Relaxed structures: F-43m YPtSb(110) on Fm-3m KH(100)

3 cells of YPtSb(110) on 6 of KH(100), with [1-1-2] along [011]; the film is strained by +4.9% and −1.1% in the plane and −1.3% along its normal. The learned potential PET-MAD placed the film on the substrate, for up to three pairs of terminations. DFT then relaxed up to 6 Å on each side of the interface, with the rest of the substrate held and the rest of the film rigid, and the same atoms of each slab alone.

The interface (42 H, 42 K, 30 Pt, 30 Sb and 30 Y atoms), relaxed in r2SCAN+rVV10:
174
Lattice="7.9528 0 0 0 11.9292 0 0 0 53.76" pbc="T T F"
K 0 0 6.708
K 3.976 0 6.708
K 0 3.976 6.708
K 3.976 3.976 6.708
K 0 7.953 6.708
K 3.976 7.953 6.708
H 1.983 1.987 6.755
H 5.959 1.987 6.755
H 1.983 5.963 6.755
H 5.959 5.963 6.755
H 1.983 9.94 6.755
H 5.959 9.94 6.755
H 3.975 0.004 9.519
H 7.951 0.004 9.519
K 1.997 1.996 9.522
K 5.974 1.996 9.522
H 3.975 3.98 9.519
H 7.951 3.98 9.519
K 1.997 5.972 9.522
K 5.974 5.972 9.522
H 3.975 7.957 9.519
H 7.951 7.957 9.519
K 1.997 9.949 9.522
K 5.974 9.949 9.522
K 0 0 12.329
K 3.976 0 12.329
H 1.988 1.988 12.329
H 5.965 1.988 12.329
K 0 3.976 12.329
K 3.976 3.976 12.329
H 1.988 5.965 12.329
H 5.965 5.965 12.329
K 0 7.953 12.329
K 3.976 7.953 12.329
H 1.988 9.941 12.329
H 5.965 9.941 12.329
H 0 0 15.141
H 3.976 0 15.141
K 1.988 1.988 15.141
K 5.965 1.988 15.141
H 0 3.976 15.141
H 3.976 3.976 15.141
K 1.988 5.965 15.141
K 5.965 5.965 15.141
H 0 7.953 15.141
H 3.976 7.953 15.141
K 1.988 9.941 15.141
K 5.965 9.941 15.141
K 0 0 17.953
K 3.976 0 17.953
H 1.988 1.988 17.953
H 5.965 1.988 17.953
K 0 3.976 17.953
K 3.976 3.976 17.953
H 1.988 5.965 17.953
H 5.965 5.965 17.953
K 0 7.953 17.953
K 3.976 7.953 17.953
H 1.988 9.941 17.953
H 5.965 9.941 17.953
K 1.814 1.937 20.529
H 3.615 3.767 20.555
K 6.119 5.971 20.563
H 0.049 3.962 20.722
H 4.08 7.959 20.744
K 2.122 9.878 20.783
H 0.042 11.833 20.809
K 2.023 5.948 20.896
K 5.945 10.043 20.867
H 0.047 8.081 21.026
H 3.864 0.082 21.125
K 5.82 2.318 21.148
H 5.217 4.983 22.602
K 3.131 3.818 23.344
K 0.25 0.156 23.463
K 4.85 7.336 23.483
H 6.247 1.62 24.054
H 1.566 5.803 24.125
K 4.001 0.217 24.241
K 0.906 8.505 24.21
H 3.448 9.304 24.192
K 6.891 4.315 24.307
H 1.152 2.453 24.595
H 6.374 10.33 24.585
Pt 6.566 10.461 26.242
Y 6.7 1.352 26.296
Pt 1.332 2.492 26.256
Sb 4.14 3.356 26.441
Y 1.516 5.304 26.358
Sb 6.736 7.252 26.409
Y 4.058 9.264 26.354
Sb 1.443 11.278 26.443
Pt 4.132 6.33 26.625
Y 2.759 1.291 28.599
Sb 0.165 3.288 28.619
Y 0.069 9.262 28.58
Sb 5.425 11.269 28.623
Pt 5.469 2.266 28.702
Y 5.485 5.203 28.697
Pt 0.186 6.289 28.701
Sb 2.736 7.333 28.668
Pt 2.792 10.24 28.709
Y 6.783 1.261 30.935
Pt 1.481 2.325 30.934
Sb 4.13 3.292 30.935
Y 1.481 5.237 30.935
Pt 4.132 6.302 30.934
Sb 6.78 7.268 30.935
Y 4.132 9.214 30.935
Pt 6.783 10.278 30.934
Sb 1.479 11.245 30.935
Y 2.806 1.261 33.225
Pt 5.457 2.325 33.225
Sb 0.153 3.292 33.226
Y 5.457 5.237 33.225
Pt 0.156 6.302 33.225
Sb 2.804 7.268 33.226
Y 0.155 9.214 33.225
Pt 2.806 10.278 33.225
Sb 5.455 11.245 33.226
Y 6.783 1.261 35.516
Pt 1.481 2.325 35.516
Sb 4.13 3.292 35.516
Y 1.481 5.237 35.516
Pt 4.132 6.302 35.516
Sb 6.78 7.268 35.516
Y 4.132 9.214 35.516
Pt 6.783 10.278 35.516
Sb 1.479 11.245 35.516
Y 2.806 1.261 37.807
Pt 5.457 2.325 37.806
Sb 0.153 3.292 37.807
Y 5.457 5.237 37.807
Pt 0.156 6.302 37.806
Sb 2.804 7.268 37.807
Y 0.155 9.214 37.807
Pt 2.806 10.278 37.806
Sb 5.455 11.245 37.807
Y 6.783 1.261 40.098
Pt 1.481 2.325 40.097
Sb 4.13 3.292 40.098
Y 1.481 5.237 40.098
Pt 4.132 6.302 40.097
Sb 6.78 7.268 40.098
Y 4.132 9.214 40.098
Pt 6.783 10.278 40.097
Sb 1.479 11.245 40.098
Y 2.806 1.261 42.389
Pt 5.457 2.325 42.388
Sb 0.153 3.292 42.389
Y 5.457 5.237 42.389
Pt 0.156 6.302 42.388
Sb 2.804 7.268 42.389
Y 0.155 9.214 42.389
Pt 2.806 10.278 42.388
Sb 5.455 11.245 42.389
Y 6.807 1.24 44.669
Pt 1.512 2.297 44.692
Sb 4.122 3.301 44.664
Y 1.505 5.216 44.669
Pt 4.163 6.273 44.692
Sb 6.773 7.277 44.664
Y 4.156 9.192 44.669
Pt 6.814 10.25 44.692
Sb 1.471 11.254 44.664
Pt 5.492 2.287 46.759
Pt 0.19 6.263 46.759
Pt 2.841 10.24 46.759
Y 2.816 1.255 46.93
Y 5.467 5.232 46.93
Y 0.165 9.208 46.93
Sb 0.17 3.329 47.047
Sb 2.821 7.306 47.047
Sb 5.472 11.282 47.047

The strained slab of F-43m YPtSb(110) alone (30 Pt, 30 Sb and 30 Y atoms), relaxed in r2SCAN+rVV10:
90
Lattice="7.9528 0 0 0 11.9292 0 0 0 34.56" pbc="T T F"
Sb 4.166 3.323 6.876
Sb 6.816 7.299 6.876
Sb 1.514 11.275 6.877
Y 6.814 1.313 7.021
Y 1.511 5.29 7.021
Y 4.162 9.266 7.021
Pt 1.499 2.417 7.205
Pt 4.149 6.393 7.205
Pt 6.8 10.368 7.205
Y 2.789 1.251 9.246
Y 5.44 5.227 9.246
Y 0.139 9.204 9.246
Pt 5.482 2.271 9.281
Sb 0.115 3.337 9.274
Pt 0.18 6.247 9.281
Sb 2.766 7.313 9.274
Pt 2.831 10.224 9.281
Sb 5.416 11.289 9.274
Y 6.774 1.27 11.554
Pt 1.473 2.335 11.553
Sb 4.121 3.301 11.554
Y 1.473 5.247 11.554
Pt 4.124 6.311 11.553
Sb 6.772 7.278 11.554
Y 4.123 9.223 11.554
Pt 6.775 10.287 11.553
Sb 1.471 11.254 11.554
Y 2.798 1.27 13.845
Pt 5.449 2.335 13.844
Sb 0.145 3.301 13.845
Y 5.449 5.247 13.845
Pt 0.147 6.311 13.844
Sb 2.796 7.278 13.845
Y 0.147 9.223 13.845
Pt 2.798 10.287 13.844
Sb 5.447 11.254 13.845
Y 6.774 1.27 16.136
Pt 1.473 2.335 16.135
Sb 4.121 3.301 16.136
Y 1.473 5.247 16.136
Pt 4.124 6.311 16.135
Sb 6.772 7.278 16.136
Y 4.123 9.223 16.136
Pt 6.775 10.287 16.135
Sb 1.471 11.254 16.136
Y 2.798 1.27 18.426
Pt 5.449 2.335 18.425
Sb 0.145 3.301 18.427
Y 5.449 5.247 18.426
Pt 0.147 6.311 18.425
Sb 2.796 7.278 18.427
Y 0.147 9.223 18.426
Pt 2.798 10.287 18.425
Sb 5.447 11.254 18.427
Y 6.774 1.27 20.717
Pt 1.473 2.335 20.716
Sb 4.121 3.301 20.717
Y 1.473 5.247 20.717
Pt 4.124 6.311 20.716
Sb 6.772 7.278 20.717
Y 4.123 9.223 20.717
Pt 6.775 10.287 20.716
Sb 1.471 11.254 20.717
Y 2.798 1.27 23.008
Pt 5.449 2.335 23.007
Sb 0.145 3.301 23.008
Y 5.449 5.247 23.008
Pt 0.147 6.311 23.007
Sb 2.796 7.278 23.008
Y 0.147 9.223 23.008
Pt 2.798 10.287 23.007
Sb 5.447 11.254 23.008
Y 6.799 1.249 25.288
Pt 1.504 2.306 25.311
Sb 4.114 3.31 25.283
Y 1.497 5.225 25.288
Pt 4.155 6.283 25.311
Sb 6.765 7.287 25.283
Y 4.148 9.202 25.288
Pt 6.806 10.259 25.311
Sb 1.463 11.263 25.283
Pt 5.484 2.296 27.378
Pt 0.182 6.273 27.378
Pt 2.833 10.249 27.378
Y 2.808 1.265 27.549
Y 5.459 5.241 27.549
Y 0.157 9.218 27.549
Sb 0.162 3.338 27.666
Sb 2.813 7.315 27.666
Sb 5.464 11.291 27.666
